Relaxed structures: In0.3125Ga0.6875As0.125Sb0.875/In0.125Al0.875As0.1875Sb0.8125 on GaSb(001)

Each layer is strained to the substrate's lattice, and an alloy is one quasirandom cell.

A superlattice of the two layers (Al20As8Ga15In13Sb40), relaxed in r2SCAN:
96
Lattice="8.6394 0 0 0 8.6394 0 0 0 37.1453" pbc="T T T"
Ga 8.574 4.354 0.624
In 8.589 8.606 0.65
Ga 4.373 4.325 0.841
Ga 4.368 8.62 0.767
Sb 2.099 4.358 2.143
Sb 2.226 8.597 2.246
Sb 6.531 4.399 2.349
Sb 6.409 8.525 2.401
In 2.106 2.195 3.854
In 6.519 2.15 3.976
In 2.214 6.433 3.985
Ga 6.413 6.454 4.04
As 4.386 6.396 5.497
Sb 4.273 2.25 5.562
Sb 8.572 6.494 5.61
Sb 0.04 2.121 5.699
Ga 4.323 4.433 6.999
Ga 8.633 4.331 7.116
In 4.241 8.542 7.08
Ga 0.088 8.604 7.216
Sb 6.441 4.336 8.582
Sb 2.19 4.358 8.57
As 2.095 8.617 8.665
Sb 6.545 8.631 8.683
Ga 2.159 2.095 10.046
Ga 6.46 2.191 10.131
Ga 6.47 6.455 10.143
Ga 2.143 6.56 10.057
Sb 4.302 2.131 11.636
Sb 8.638 2.244 11.625
Sb 0.011 6.413 11.593
Sb 4.285 6.516 11.604
Ga 4.29 4.342 13.09
Ga 0.005 4.363 13.218
Ga 4.323 8.623 13.188
In 8.609 8.617 13.265
Sb 2.207 4.348 14.674
Sb 6.406 4.435 14.677
Sb 2.275 8.622 14.803
Sb 6.337 8.524 14.862
In 6.408 2.217 16.339
In 2.244 2.208 16.428
In 2.319 6.439 16.511
Ga 6.324 6.421 16.46
Sb 8.536 6.378 17.91
Sb 8.612 2.258 17.99
As 4.436 6.449 18.128
Sb 4.369 2.177 18.207
In 8.595 8.614 19.54
Al 8.598 4.341 19.577
Al 4.376 4.436 19.615
Al 4.387 8.514 19.568
Sb 2.232 0.042 21.11
Sb 2.142 4.287 21.066
Sb 6.515 4.355 21.212
Sb 6.431 8.608 21.265
Al 2.073 2.172 22.678
Al 6.576 2.171 22.736
In 2.087 6.474 22.778
Al 6.589 6.471 22.818
As 0.016 2.16 24.135
Sb 4.31 2.17 24.16
Sb 4.408 6.477 24.332
As 8.565 6.483 24.29
Al 8.631 0.027 25.546
Al 8.631 4.297 25.545
Al 4.328 0.06 25.764
Al 4.326 4.266 25.758
Sb 2.095 0.033 27.192
Sb 6.546 0.045 27.209
Sb 2.107 4.294 27.177
Sb 6.533 4.28 27.193
Al 2.155 6.476 28.687
Al 6.49 6.475 28.69
Al 2.047 2.173 28.779
Al 6.601 2.172 28.788
Sb 4.331 2.144 30.221
As 8.638 2.24 30.176
Sb 0.006 6.396 30.209
Sb 4.319 6.491 30.262
In 8.635 0.102 31.719
Al 8.633 4.19 31.683
Al 4.337 0.026 31.833
Al 4.335 4.289 31.777
Sb 2.132 4.182 33.246
Sb 6.517 4.281 33.294
Sb 6.45 0.015 33.436
Sb 2.205 0.121 33.394
Al 6.571 2.196 34.941
In 2.08 6.423 34.881
Al 6.574 6.424 34.871
Al 2.074 2.207 35.01
As 8.533 6.379 36.337
Sb 4.357 2.185 36.446
As 8.608 2.256 36.361
Sb 4.417 6.441 36.426
